Relaxed point defects in RuSi (Pm-3m)

Each is one defect in a periodic cell, named by the atoms that it adds and removes. Nearby atoms may have rearranged, and its site needn't be the most stable one. Unless it was free, the lattice is the bulk crystal's, which may come from another functional.

Cu in place of one Ru atom (CuRu31Si32), relaxed in r2SCAN:
64
Lattice="5.8268 -5.8268 -5.8268 5.8268 5.8268 -5.8268 5.8268 5.8268 5.8268" pbc="T T T"
Ru 8.747 0.002 -8.743
Si 7.289 -1.452 -7.283
Si 7.289 1.456 -7.283
Si 10.2 1.46 -7.279
Ru 5.83 -2.918 -5.826
Ru 5.831 0.002 -5.825
Ru 8.745 0.002 -5.826
Ru 5.83 2.921 -5.826
Ru 8.74 2.919 -5.825
Ru 11.657 2.916 -5.826
Si 4.379 -4.373 -4.374
Si 4.373 -1.452 -4.367
Si 7.289 -1.451 -4.367
Si 4.373 1.456 -4.367
Si 7.289 1.456 -4.367
Si 10.2 1.46 -4.371
Si 4.38 4.378 -4.375
Si 7.283 4.377 -4.373
Si 10.204 4.371 -4.367
Si 13.111 4.371 -4.367
Ru 2.917 -2.911 -2.912
Ru 5.831 -2.915 -2.916
Ru 2.913 0.002 -2.908
Ru 5.83 0.002 -2.912
Ru 8.747 0.002 -2.908
Ru 2.917 2.916 -2.912
Ru 5.831 2.919 -2.916
Ru 8.744 2.915 -2.912
Ru 11.657 2.912 -2.908
Ru 5.83 5.829 -2.919
Ru 8.74 5.829 -2.916
Ru 11.657 5.829 -2.912
Si 4.377 -1.456 -1.456
Si 7.285 -1.456 -1.457
Si 1.455 -1.449 -1.45
Si 1.456 1.454 -1.451
Si 4.377 1.46 -1.456
Si 7.284 1.46 -1.457
Si 4.373 4.371 -1.453
Si 7.289 4.371 -1.452
Si 10.2 4.375 -1.456
Si 7.289 7.287 -1.452
Si 10.2 7.283 -1.456
Si 10.206 1.453 -1.45
Cu 0.006 0.003 0.002
Ru 2.911 0.002 0.001
Ru 5.83 0.003 0.002
Ru 8.749 0.002 0.001
Ru 2.913 2.912 0.001
Ru 5.83 2.916 0.001
Ru 8.747 2.911 0.001
Ru 5.831 5.829 0.001
Ru 8.745 5.829 0.001
Ru 8.747 8.746 0.001
Si 1.457 1.455 1.454
Si 4.377 1.46 1.459
Si 7.284 1.461 1.46
Si 4.373 4.371 1.456
Si 7.289 4.371 1.455
Si 7.289 7.287 1.455
Ru 2.917 2.916 2.915
Ru 5.831 2.919 2.918
Ru 5.83 5.829 2.921
Si 4.38 4.378 4.378

Cu in place of one Si atom (CuRu32Si31), relaxed in r2SCAN:
64
Lattice="5.8268 -5.8268 -5.8268 5.8268 5.8268 -5.8268 5.8268 5.8268 5.8268" pbc="T T T"
Si 7.283 1.457 -7.283
Si 10.19 1.457 -7.276
Ru 5.83 0.008 -5.823
Ru 8.736 0.008 -5.823
Ru 5.83 2.906 -5.823
Ru 8.736 2.906 -5.823
Ru 11.657 2.91 -5.819
Si 4.432 -4.37 -4.37
Si 7.283 -1.519 -4.37
Si 4.37 1.457 -4.37
Si 7.283 1.457 -4.37
Si 10.197 1.457 -4.37
Si 7.283 4.432 -4.37
Si 10.204 4.363 -4.37
Si 13.11 4.37 -4.37
Ru 5.791 -2.878 -2.878
Ru 5.83 0.008 -2.917
Ru 8.736 0.008 -2.917
Ru 5.83 2.906 -2.917
Ru 8.736 2.906 -2.917
Ru 11.657 2.91 -2.921
Ru 5.791 5.791 -2.878
Ru 8.776 5.791 -2.878
Ru 11.661 5.83 -2.917
Ru 14.559 5.83 -2.917
Si 4.37 -1.457 -1.457
Si 4.377 1.457 -1.464
Si 7.283 1.457 -1.457
Si 10.19 1.457 -1.464
Si 4.37 4.37 -1.457
Si 10.197 4.37 -1.457
Si 13.11 4.377 -1.464
Si 7.283 7.283 -1.519
Si 7.283 -1.45 -1.45
Si 1.457 1.457 -1.395
Si 7.283 4.363 -1.45
Si 10.204 7.283 -1.45
Ru 2.949 -0.036 -0.036
Ru 5.834 0.004 0.004
Ru 8.732 0.004 0.004
Ru 2.949 2.949 -0.036
Ru 5.834 2.91 0.004
Ru 8.732 2.91 0.004
Ru 11.618 2.949 -0.036
Ru 5.83 5.83 0.008
Ru 8.736 5.83 0.008
Ru 8.736 8.736 0.008
Cu 1.457 1.457 1.457
Si 4.308 1.457 1.457
Si 7.283 1.457 1.457
Si 4.377 4.377 1.457
Si 7.283 4.37 1.457
Si 10.19 4.377 1.457
Si 7.283 7.283 1.457
Si 10.19 10.19 1.457
Ru 2.949 2.949 2.949
Ru 5.834 2.91 2.91
Ru 8.732 2.91 2.91
Ru 5.83 5.83 2.906
Ru 8.736 5.83 2.906
Ru 8.736 8.736 2.906
Si 4.37 4.37 4.37
Si 7.283 4.363 4.363
Ru 5.791 5.791 5.791

Ge in place of one Ru atom (GeRu31Si32), relaxed in r2SCAN:
64
Lattice="5.8268 -5.8268 -5.8268 5.8268 5.8268 -5.8268 5.8268 5.8268 5.8268" pbc="T T T"
Ru 8.736 0 -8.736
Si 7.28 -1.451 -7.28
Si 7.28 1.451 -7.28
Si 10.2 1.453 -7.278
Ru 5.827 -2.908 -5.827
Ru 5.827 0 -5.827
Ru 8.74 0 -5.827
Ru 5.827 2.908 -5.827
Ru 8.745 2.909 -5.827
Ru 11.654 2.913 -5.827
Si 4.373 -1.451 -4.373
Si 7.28 -1.451 -4.373
Si 4.373 1.451 -4.373
Si 7.28 1.451 -4.373
Si 10.2 1.453 -4.375
Si 10.202 4.373 -4.373
Si 13.105 4.373 -4.373
Si 4.331 -4.331 -4.331
Si 4.331 4.331 -4.331
Si 7.323 4.331 -4.331
Ru 2.913 -2.913 -2.913
Ru 5.827 -2.909 -2.909
Ru 2.918 0 -2.918
Ru 5.827 0 -2.913
Ru 8.736 0 -2.918
Ru 2.913 2.913 -2.913
Ru 5.827 2.909 -2.909
Ru 8.74 2.913 -2.913
Ru 11.654 2.918 -2.918
Ru 5.827 5.827 -2.908
Ru 8.745 5.827 -2.909
Ru 11.654 5.827 -2.913
Si 1.496 -1.496 -1.496
Si 4.375 -1.453 -1.453
Si 7.278 -1.453 -1.453
Si 1.496 1.496 -1.496
Si 4.375 1.453 -1.453
Si 7.278 1.453 -1.453
Si 10.157 1.496 -1.496
Si 4.373 4.373 -1.451
Si 7.28 4.373 -1.451
Si 10.2 4.375 -1.453
Si 7.28 7.28 -1.451
Si 10.2 7.278 -1.453
Ge 0 0 0
Ru 2.919 0 0
Ru 5.827 0 0
Ru 8.734 0 0
Ru 2.918 2.918 0
Ru 5.827 2.913 0
Ru 8.736 2.918 0
Ru 5.827 5.827 0
Ru 8.74 5.827 0
Ru 8.736 8.736 0
Si 1.496 1.496 1.496
Si 4.375 1.453 1.453
Si 7.278 1.453 1.453
Si 4.373 4.373 1.451
Si 7.28 4.373 1.451
Si 7.28 7.28 1.451
Ru 2.913 2.913 2.913
Ru 5.827 2.909 2.909
Ru 5.827 5.827 2.908
Si 4.331 4.331 4.331

Ge in place of one Si atom (GeRu32Si31), relaxed in r2SCAN:
64
Lattice="5.8268 -5.8268 -5.8268 5.8268 5.8268 -5.8268 5.8268 5.8268 5.8268" pbc="T T T"
Si 7.283 1.457 -7.283
Si 10.195 1.457 -7.282
Ru 5.827 0.004 -5.827
Ru 8.74 0.004 -5.827
Ru 5.827 2.91 -5.827
Ru 8.74 2.91 -5.827
Ru 11.653 2.913 -5.823
Si 7.283 -1.439 -4.37
Si 4.37 1.457 -4.37
Si 7.283 1.457 -4.37
Si 10.197 1.457 -4.37
Si 7.283 4.353 -4.37
Si 10.198 4.369 -4.37
Si 13.11 4.37 -4.37
Ru 5.811 -2.898 -2.898
Ru 5.827 0.004 -2.913
Ru 8.74 0.004 -2.913
Ru 5.827 2.91 -2.913
Ru 8.74 2.91 -2.913
Ru 11.653 2.913 -2.917
Ru 5.811 5.811 -2.898
Ru 8.756 5.811 -2.898
Ru 11.657 5.827 -2.913
Ru 14.563 5.827 -2.913
Si 4.37 -1.457 -1.457
Si 7.283 -1.455 -1.455
Si 4.371 1.457 -1.458
Si 7.283 1.457 -1.457
Si 10.195 1.457 -1.458
Si 4.37 4.37 -1.457
Si 7.283 4.369 -1.455
Si 10.197 4.37 -1.457
Si 13.11 4.371 -1.458
Si 10.198 7.283 -1.455
Si 7.283 7.283 -1.439
Ru 2.929 -0.016 -0.016
Ru 5.83 0 0
Ru 8.736 0 0
Ru 2.929 2.929 -0.016
Ru 5.83 2.913 0
Ru 8.736 2.913 0
Ru 11.638 2.929 -0.016
Ru 5.827 5.827 0.004
Ru 8.74 5.827 0.004
Ru 8.74 8.74 0.004
Ge 1.457 1.457 1.457
Si 4.387 1.457 1.457
Si 7.283 1.457 1.457
Si 10.18 1.457 1.457
Si 4.371 4.371 1.457
Si 7.283 4.37 1.457
Si 10.195 4.371 1.457
Si 7.283 7.283 1.457
Si 10.195 10.195 1.457
Ru 2.929 2.929 2.929
Ru 5.83 2.913 2.913
Ru 8.736 2.913 2.913
Ru 5.827 5.827 2.91
Ru 8.74 5.827 2.91
Ru 8.74 8.74 2.91
Si 4.37 4.37 4.37
Si 7.283 4.369 4.369
Si 7.283 7.283 4.353
Ru 5.811 5.811 5.811

Sc in place of one Ru atom (Ru31ScSi32), relaxed in r2SCAN:
64
Lattice="5.8268 -5.8268 -5.8268 5.8268 5.8268 -5.8268 5.8268 5.8268 5.8268" pbc="T T T"
Ru 8.729 0.003 -8.724
Si 7.277 -1.451 -7.271
Si 10.211 1.448 -7.279
Si 7.277 1.456 -7.271
Ru 5.829 -2.918 -5.826
Ru 5.831 0.002 -5.825
Ru 8.744 0.002 -5.825
Ru 5.829 2.922 -5.826
Ru 8.758 2.901 -5.825
Ru 11.657 2.915 -5.826
Si 4.385 -1.451 -4.38
Si 7.277 -1.451 -4.38
Si 10.211 1.448 -4.372
Si 4.384 1.456 -4.379
Si 7.277 1.455 -4.379
Si 10.204 4.383 -4.38
Si 13.111 4.383 -4.379
Si 4.313 -4.309 -4.31
Si 4.315 4.314 -4.312
Si 7.347 4.311 -4.309
Ru 2.918 -2.911 -2.911
Ru 5.831 -2.897 -2.898
Ru 2.932 0.002 -2.927
Ru 5.83 0.002 -2.912
Ru 8.729 0.003 -2.927
Ru 2.918 2.916 -2.912
Ru 5.831 2.901 -2.898
Ru 8.745 2.916 -2.912
Ru 11.658 2.93 -2.926
Ru 5.83 5.828 -2.919
Ru 8.758 5.829 -2.898
Ru 11.657 5.829 -2.912
Si 1.519 -1.514 -1.515
Si 1.521 1.519 -1.517
Si 10.141 1.516 -1.514
Si 4.385 4.383 -1.452
Si 7.277 4.383 -1.452
Si 7.277 7.275 -1.452
Si 4.377 -1.444 -1.444
Si 7.284 -1.444 -1.445
Si 4.377 1.448 -1.444
Si 7.284 1.449 -1.445
Si 10.211 4.375 -1.445
Si 10.211 7.283 -1.445
Sc 0.009 0.006 0.004
Ru 2.91 0.001 0.001
Ru 5.83 0.002 0.001
Ru 8.749 0.001 0.001
Ru 2.932 2.93 0.002
Ru 5.83 2.915 0.001
Ru 8.729 2.93 0.002
Ru 5.831 5.829 0.001
Ru 8.744 5.829 0.001
Ru 8.729 8.727 0.002
Si 4.377 1.448 1.447
Si 7.284 1.448 1.448
Si 1.522 1.52 1.52
Si 4.384 4.383 1.455
Si 7.277 4.383 1.455
Si 7.277 7.275 1.455
Ru 2.918 2.916 2.915
Ru 5.832 2.901 2.9
Ru 5.829 5.828 2.921
Si 4.316 4.315 4.315

Sc in place of one Si atom (Ru32ScSi31), relaxed in r2SCAN:
64
Lattice="5.8268 -5.8268 -5.8268 5.8268 5.8268 -5.8268 5.8268 5.8268 5.8268" pbc="T T T"
Si 7.283 1.457 -7.283
Si 10.19 1.457 -7.276
Ru 5.829 0.007 -5.825
Ru 8.738 0.007 -5.825
Ru 5.829 2.906 -5.825
Ru 8.738 2.906 -5.825
Ru 11.656 2.911 -5.82
Si 4.382 -4.37 -4.37
Si 7.283 -1.469 -4.37
Si 4.37 1.457 -4.37
Si 7.283 1.457 -4.37
Si 10.197 1.457 -4.37
Si 7.283 4.382 -4.37
Si 10.204 4.363 -4.37
Si 13.11 4.37 -4.37
Ru 5.779 -2.866 -2.866
Ru 5.829 0.007 -2.916
Ru 8.738 0.007 -2.916
Ru 5.829 2.906 -2.916
Ru 8.738 2.906 -2.916
Ru 11.656 2.911 -2.92
Ru 5.779 5.779 -2.866
Ru 8.788 5.779 -2.866
Ru 11.661 5.829 -2.916
Ru 14.56 5.829 -2.916
Si 4.37 -1.457 -1.457
Si 4.377 1.457 -1.464
Si 7.283 1.457 -1.457
Si 10.19 1.457 -1.464
Si 4.37 4.37 -1.457
Si 10.197 4.37 -1.457
Si 13.11 4.377 -1.464
Si 7.283 7.283 -1.469
Si 7.283 -1.449 -1.449
Si 1.457 1.457 -1.445
Si 7.283 4.363 -1.449
Si 10.204 7.283 -1.449
Ru 2.961 -0.047 -0.047
Ru 5.834 0.002 0.002
Ru 8.733 0.002 0.002
Ru 5.834 2.911 0.002
Ru 8.733 2.911 0.002
Ru 2.961 2.961 -0.047
Ru 11.606 2.961 -0.047
Ru 5.829 5.829 0.007
Ru 8.738 5.829 0.007
Ru 8.738 8.738 0.007
Sc 1.457 1.457 1.457
Si 4.358 1.457 1.457
Si 7.283 1.457 1.457
Si 4.377 4.377 1.457
Si 7.283 4.37 1.457
Si 10.19 4.377 1.457
Si 7.283 7.283 1.457
Si 10.19 10.19 1.457
Ru 5.834 2.911 2.911
Ru 8.733 2.911 2.911
Ru 5.829 5.829 2.906
Ru 8.738 5.829 2.906
Ru 8.738 8.738 2.906
Ru 2.961 2.961 2.961
Si 4.37 4.37 4.37
Si 7.283 4.363 4.363
Ru 5.779 5.779 5.779

W in place of one Ru atom (Ru31Si32W), relaxed in r2SCAN:
64
Lattice="5.8268 -5.8268 -5.8268 5.8268 5.8268 -5.8268 5.8268 5.8268 5.8268" pbc="T T T"
Ru 8.729 0 -8.729
Si 7.278 -1.456 -7.278
Si 7.278 1.456 -7.278
Si 10.202 1.452 -7.283
Ru 5.827 -2.857 -5.827
Ru 5.827 0 -5.827
Ru 8.74 0 -5.827
Ru 5.827 2.857 -5.827
Ru 8.751 2.902 -5.827
Ru 11.654 2.913 -5.827
Si 4.37 -4.37 -4.37
Si 4.375 -1.456 -4.375
Si 7.278 -1.456 -4.375
Si 4.375 1.456 -4.375
Si 7.278 1.456 -4.375
Si 10.202 1.452 -4.37
Si 4.37 4.37 -4.37
Si 7.283 4.37 -4.37
Si 10.197 4.375 -4.375
Si 13.11 4.375 -4.375
Ru 2.913 -2.913 -2.913
Ru 5.827 -2.902 -2.902
Ru 2.925 0 -2.925
Ru 5.827 0 -2.913
Ru 8.729 0 -2.925
Ru 2.913 2.913 -2.913
Ru 5.827 2.902 -2.902
Ru 8.74 2.913 -2.913
Ru 11.654 2.925 -2.925
Ru 5.827 5.827 -2.857
Ru 8.751 5.827 -2.902
Ru 11.654 5.827 -2.913
Si 1.457 -1.457 -1.457
Si 4.37 -1.452 -1.452
Si 7.283 -1.452 -1.452
Si 1.457 1.457 -1.457
Si 4.37 1.452 -1.452
Si 7.283 1.452 -1.452
Si 10.197 1.457 -1.457
Si 4.375 4.375 -1.456
Si 7.278 4.375 -1.456
Si 10.202 4.37 -1.452
Si 7.278 7.278 -1.456
Si 10.202 7.283 -1.452
W 0 0 0
Ru 2.969 0 0
Ru 5.827 0 0
Ru 8.684 0 0
Ru 2.925 2.925 0
Ru 5.827 2.913 0
Ru 8.729 2.925 0
Ru 5.827 5.827 0
Ru 8.74 5.827 0
Ru 8.729 8.729 0
Si 1.457 1.457 1.457
Si 4.37 1.452 1.452
Si 7.283 1.452 1.452
Si 4.375 4.375 1.456
Si 7.278 4.375 1.456
Si 7.278 7.278 1.456
Ru 2.913 2.913 2.913
Ru 5.827 2.902 2.902
Ru 5.827 5.827 2.857
Si 4.37 4.37 4.37

W in place of one Si atom (Ru32Si31W), relaxed in r2SCAN:
64
Lattice="5.8268 -5.8268 -5.8268 5.8268 5.8268 -5.8268 5.8268 5.8268 5.8268" pbc="T T T"
Si 7.283 1.457 -7.283
Si 10.18 1.457 -7.266
Ru 5.828 0 -5.825
Ru 8.739 0 -5.825
Ru 5.828 2.914 -5.825
Ru 8.739 2.914 -5.825
Ru 11.655 2.912 -5.827
Si 7.283 -1.441 -4.37
Si 4.37 1.457 -4.37
Si 7.283 1.457 -4.37
Si 10.197 1.457 -4.37
Si 7.283 4.355 -4.37
Si 10.214 4.353 -4.37
Si 13.11 4.37 -4.37
Ru 5.804 -2.891 -2.891
Ru 5.828 0 -2.915
Ru 8.739 0 -2.915
Ru 5.828 2.914 -2.915
Ru 8.739 2.914 -2.915
Ru 11.655 2.912 -2.913
Ru 5.804 5.804 -2.891
Ru 8.763 5.804 -2.891
Ru 11.653 5.828 -2.915
Ru 14.567 5.828 -2.915
Si 4.37 -1.457 -1.457
Si 4.387 1.457 -1.474
Si 7.283 1.457 -1.457
Si 10.18 1.457 -1.474
Si 4.37 4.37 -1.457
Si 10.197 4.37 -1.457
Si 13.11 4.387 -1.474
Si 7.283 -1.439 -1.439
Si 7.283 4.353 -1.439
Si 7.283 7.283 -1.441
Si 10.214 7.283 -1.439
Ru 2.936 -0.023 -0.023
Ru 5.827 0.001 0.001
Ru 8.74 0.001 0.001
Ru 2.936 2.936 -0.023
Ru 5.827 2.912 0.001
Ru 8.74 2.912 0.001
Ru 11.631 2.936 -0.023
Ru 5.828 5.828 0
Ru 8.739 5.828 0
Ru 8.739 8.739 0
W 1.457 1.457 1.457
Si 4.386 1.457 1.457
Si 7.283 1.457 1.457
Si 10.181 1.457 1.457
Si 4.387 4.387 1.457
Si 7.283 4.37 1.457
Si 10.18 4.387 1.457
Si 7.283 7.283 1.457
Si 10.18 10.18 1.457
Ru 2.936 2.936 2.936
Ru 5.827 2.912 2.912
Ru 8.74 2.912 2.912
Ru 5.828 5.828 2.914
Ru 8.739 5.828 2.914
Ru 8.739 8.739 2.914
Si 4.37 4.37 4.37
Si 7.283 4.353 4.353
Si 7.283 7.283 4.355
Ru 5.804 5.804 5.804

Pd in place of one Ru atom (PdRu31Si32), relaxed in r2SCAN:
64
Lattice="5.8268 -5.8268 -5.8268 5.8268 5.8268 -5.8268 5.8268 5.8268 5.8268" pbc="T T T"
Ru 8.746 0 -8.746
Si 7.282 -1.453 -7.282
Si 7.282 1.453 -7.282
Si 10.199 1.455 -7.28
Ru 5.827 -2.931 -5.827
Ru 5.827 0 -5.827
Ru 8.74 0 -5.827
Ru 5.827 2.931 -5.827
Ru 8.735 2.919 -5.827
Ru 11.654 2.913 -5.827
Si 4.372 -1.453 -4.372
Si 7.282 -1.453 -4.372
Si 4.372 1.453 -4.372
Si 7.282 1.453 -4.372
Si 10.199 1.455 -4.374
Si 10.2 4.372 -4.372
Si 13.107 4.372 -4.372
Si 4.339 -4.339 -4.339
Si 4.339 4.339 -4.339
Si 7.315 4.339 -4.339
Ru 2.913 -2.913 -2.913
Ru 5.827 -2.919 -2.919
Ru 2.908 0 -2.908
Ru 5.827 0 -2.913
Ru 8.746 0 -2.908
Ru 2.913 2.913 -2.913
Ru 5.827 2.919 -2.919
Ru 8.74 2.913 -2.913
Ru 11.654 2.908 -2.908
Ru 5.827 5.827 -2.931
Ru 8.735 5.827 -2.919
Ru 11.654 5.827 -2.913
Si 1.488 -1.488 -1.488
Si 4.374 -1.455 -1.455
Si 7.28 -1.455 -1.455
Si 1.488 1.488 -1.488
Si 4.374 1.455 -1.455
Si 7.28 1.455 -1.455
Si 10.165 1.488 -1.488
Si 4.372 4.372 -1.453
Si 7.282 4.372 -1.453
Si 10.199 4.374 -1.455
Si 7.282 7.282 -1.453
Si 10.199 7.28 -1.455
Pd 0 0 0
Ru 2.896 0 0
Ru 5.827 0 0
Ru 8.758 0 0
Ru 2.908 2.908 0
Ru 5.827 2.913 0
Ru 8.746 2.908 0
Ru 5.827 5.827 0
Ru 8.74 5.827 0
Ru 8.746 8.746 0
Si 1.488 1.488 1.488
Si 4.374 1.455 1.455
Si 7.28 1.455 1.455
Si 4.372 4.372 1.453
Si 7.282 4.372 1.453
Si 7.282 7.282 1.453
Ru 2.913 2.913 2.913
Ru 5.827 2.919 2.919
Ru 5.827 5.827 2.931
Si 4.339 4.339 4.339

Pd in place of one Si atom (PdRu32Si31), relaxed in r2SCAN:
64
Lattice="5.8268 -5.8268 -5.8268 5.8268 5.8268 -5.8268 5.8268 5.8268 5.8268" pbc="T T T"
Si 7.283 1.457 -7.283
Si 10.182 1.457 -7.269
Ru 5.831 0.012 -5.823
Ru 8.736 0.012 -5.823
Ru 5.831 2.902 -5.823
Ru 8.736 2.902 -5.823
Ru 11.658 2.909 -5.815
Si 4.412 -4.37 -4.37
Si 7.283 -1.498 -4.37
Si 4.37 1.457 -4.37
Si 7.283 1.457 -4.37
Si 10.197 1.457 -4.37
Si 7.283 4.412 -4.37
Si 10.212 4.355 -4.37
Si 13.11 4.37 -4.37
Ru 5.774 -2.86 -2.86
Ru 5.831 0.012 -2.918
Ru 8.736 0.012 -2.918
Ru 5.831 2.902 -2.918
Ru 8.736 2.902 -2.918
Ru 11.658 2.909 -2.925
Ru 5.774 5.774 -2.86
Ru 8.793 5.774 -2.86
Ru 11.665 5.831 -2.918
Ru 14.555 5.831 -2.918
Si 4.37 -1.457 -1.457
Si 4.385 1.457 -1.471
Si 7.283 1.457 -1.457
Si 10.182 1.457 -1.471
Si 4.37 4.37 -1.457
Si 10.197 4.37 -1.457
Si 13.11 4.385 -1.471
Si 7.283 7.283 -1.498
Si 7.283 -1.442 -1.442
Si 1.457 1.457 -1.415
Si 7.283 4.355 -1.442
Si 10.212 7.283 -1.442
Ru 2.967 -0.053 -0.053
Ru 2.967 2.967 -0.053
Ru 11.6 2.967 -0.053
Ru 5.838 0.004 0.004
Ru 8.729 0.004 0.004
Ru 5.838 2.909 0.004
Ru 8.729 2.909 0.004
Ru 5.831 5.831 0.012
Ru 8.736 5.831 0.012
Ru 8.736 8.736 0.012
Pd 1.457 1.457 1.457
Si 4.328 1.457 1.457
Si 7.283 1.457 1.457
Si 4.385 4.385 1.457
Si 7.283 4.37 1.457
Si 10.182 4.385 1.457
Si 7.283 7.283 1.457
Si 10.182 10.182 1.457
Ru 5.838 2.909 2.909
Ru 8.729 2.909 2.909
Ru 5.831 5.831 2.902
Ru 8.736 5.831 2.902
Ru 8.736 8.736 2.902
Ru 2.967 2.967 2.967
Si 4.37 4.37 4.37
Si 7.283 4.355 4.355
Ru 5.774 5.774 5.774

Nb in place of one Ru atom (NbRu31Si32), relaxed in r2SCAN:
64
Lattice="5.8268 -5.8268 -5.8268 5.8268 5.8268 -5.8268 5.8268 5.8268 5.8268" pbc="T T T"
Ru 8.727 0.002 -8.722
Si 7.279 -1.453 -7.274
Si 7.279 1.457 -7.274
Si 10.209 1.451 -7.28
Ru 5.831 -2.835 -5.825
Ru 5.831 0.002 -5.825
Ru 8.744 0.002 -5.825
Ru 5.831 2.839 -5.825
Ru 8.761 2.899 -5.825
Ru 11.657 2.916 -5.825
Si 4.359 -4.353 -4.354
Si 4.382 -1.453 -4.377
Si 7.279 -1.453 -4.377
Si 4.382 1.457 -4.377
Si 7.279 1.457 -4.377
Si 10.209 1.451 -4.37
Si 4.359 4.358 -4.354
Si 7.302 4.358 -4.354
Si 10.202 4.38 -4.377
Si 13.112 4.38 -4.377
Ru 2.917 -2.911 -2.912
Ru 5.831 -2.894 -2.895
Ru 2.934 0.002 -2.929
Ru 5.831 0.002 -2.912
Ru 8.727 0.002 -2.929
Ru 2.917 2.916 -2.912
Ru 5.831 2.899 -2.895
Ru 8.744 2.915 -2.912
Ru 11.657 2.932 -2.929
Ru 8.761 5.829 -2.895
Ru 11.657 5.829 -2.912
Ru 5.831 5.829 -2.835
Si 1.475 -1.469 -1.47
Si 1.475 1.474 -1.47
Si 10.186 1.474 -1.47
Si 4.382 4.38 -1.454
Si 7.279 4.38 -1.454
Si 7.279 7.278 -1.454
Si 4.376 -1.447 -1.447
Si 7.286 -1.446 -1.447
Si 4.376 1.451 -1.447
Si 7.286 1.451 -1.447
Si 10.209 4.374 -1.447
Si 10.209 7.284 -1.447
Nb 0.004 0.002 0.001
Ru 2.994 0.002 0.001
Ru 5.831 0.002 0.001
Ru 8.668 0.002 0.001
Ru 2.934 2.932 0.001
Ru 5.831 2.916 0.001
Ru 8.727 2.932 0.001
Ru 5.831 5.829 0.001
Ru 8.744 5.829 0.001
Ru 8.727 8.725 0.001
Si 7.286 1.451 1.45
Si 1.475 1.474 1.473
Si 4.376 1.451 1.45
Si 4.382 4.38 1.457
Si 7.279 4.38 1.456
Si 7.279 7.278 1.456
Ru 5.831 5.829 2.838
Ru 2.917 2.916 2.915
Ru 5.831 2.899 2.898
Si 4.359 4.358 4.357

Nb in place of one Si atom (NbRu32Si31), relaxed in r2SCAN:
64
Lattice="5.8268 -5.8268 -5.8268 5.8268 5.8268 -5.8268 5.8268 5.8268 5.8268" pbc="T T T"
Si 7.283 1.457 -7.283
Si 10.182 1.457 -7.268
Ru 5.829 0.003 -5.825
Ru 8.738 0.003 -5.825
Ru 5.829 2.91 -5.825
Ru 8.738 2.91 -5.825
Ru 11.655 2.911 -5.824
Si 7.283 -1.443 -4.37
Si 4.37 1.457 -4.37
Si 7.283 1.457 -4.37
Si 10.197 1.457 -4.37
Si 7.283 4.357 -4.37
Si 10.212 4.355 -4.37
Si 13.11 4.37 -4.37
Ru 5.792 -2.879 -2.879
Ru 5.829 0.003 -2.915
Ru 8.738 0.003 -2.915
Ru 5.829 2.91 -2.915
Ru 8.738 2.91 -2.915
Ru 11.655 2.911 -2.916
Ru 5.792 5.792 -2.879
Ru 8.774 5.792 -2.879
Ru 11.657 5.829 -2.915
Ru 14.564 5.829 -2.915
Si 4.37 -1.457 -1.457
Si 4.385 1.457 -1.472
Si 7.283 1.457 -1.457
Si 10.182 1.457 -1.472
Si 4.37 4.37 -1.457
Si 10.197 4.37 -1.457
Si 13.11 4.385 -1.472
Si 7.283 -1.442 -1.442
Si 7.283 4.355 -1.442
Si 7.283 7.283 -1.443
Si 10.212 7.283 -1.442
Ru 2.948 -0.034 -0.034
Ru 5.83 0.002 0.002
Ru 8.737 0.002 0.002
Ru 2.948 2.948 -0.034
Ru 5.83 2.911 0.002
Ru 8.737 2.911 0.002
Ru 11.619 2.948 -0.034
Ru 5.829 5.829 0.003
Ru 8.738 5.829 0.003
Ru 8.738 8.738 0.003
Nb 1.457 1.457 1.457
Si 4.383 1.457 1.457
Si 7.283 1.457 1.457
Si 10.183 1.457 1.457
Si 4.385 4.385 1.457
Si 7.283 4.37 1.457
Si 10.182 4.385 1.457
Si 7.283 7.283 1.457
Si 10.182 10.182 1.457
Ru 2.948 2.948 2.948
Ru 5.83 2.911 2.911
Ru 8.737 2.911 2.911
Ru 5.829 5.829 2.91
Ru 8.738 5.829 2.91
Ru 8.738 8.738 2.91
Si 4.37 4.37 4.37
Si 7.283 4.355 4.355
Si 7.283 7.283 4.357
Ru 5.792 5.792 5.792

Zn in place of one Ru atom (Ru31Si32Zn), relaxed in r2SCAN:
64
Lattice="5.8268 -5.8268 -5.8268 5.8268 5.8268 -5.8268 5.8268 5.8268 5.8268" pbc="T T T"
Ru 8.739 0 -8.739
Si 7.282 -1.454 -7.282
Si 7.282 1.454 -7.282
Si 10.199 1.455 -7.281
Ru 5.827 -2.928 -5.827
Ru 5.827 0 -5.827
Ru 8.74 0 -5.827
Ru 5.827 2.928 -5.827
Ru 8.741 2.912 -5.827
Ru 11.654 2.913 -5.827
Si 4.352 -4.352 -4.352
Si 4.372 -1.454 -4.372
Si 7.282 -1.454 -4.372
Si 4.372 1.454 -4.372
Si 7.282 1.454 -4.372
Si 10.199 1.455 -4.373
Si 4.352 4.352 -4.352
Si 7.301 4.352 -4.352
Si 10.2 4.372 -4.372
Si 13.107 4.372 -4.372
Ru 2.913 -2.913 -2.913
Ru 5.827 -2.912 -2.912
Ru 2.914 0 -2.914
Ru 5.827 0 -2.913
Ru 8.739 0 -2.914
Ru 2.913 2.913 -2.913
Ru 5.827 2.912 -2.912
Ru 8.74 2.913 -2.913
Ru 11.654 2.914 -2.914
Ru 5.827 5.827 -2.928
Ru 8.741 5.827 -2.912
Ru 11.654 5.827 -2.913
Si 1.474 -1.474 -1.474
Si 4.373 -1.455 -1.455
Si 7.281 -1.455 -1.455
Si 1.474 1.474 -1.474
Si 4.373 1.455 -1.455
Si 7.281 1.455 -1.455
Si 10.179 1.474 -1.474
Si 4.372 4.372 -1.454
Si 7.282 4.372 -1.454
Si 10.199 4.373 -1.455
Si 7.282 7.282 -1.454
Si 10.199 7.281 -1.455
Zn 0 0 0
Ru 2.899 0 0
Ru 5.827 0 0
Ru 8.755 0 0
Ru 2.914 2.914 0
Ru 5.827 2.913 0
Ru 8.739 2.914 0
Ru 5.827 5.827 0
Ru 8.74 5.827 0
Ru 8.739 8.739 0
Si 1.474 1.474 1.474
Si 4.373 1.455 1.455
Si 7.281 1.455 1.455
Si 4.372 4.372 1.454
Si 7.282 4.372 1.454
Si 7.282 7.282 1.454
Ru 2.913 2.913 2.913
Ru 5.827 2.912 2.912
Ru 5.827 5.827 2.928
Si 4.352 4.352 4.352
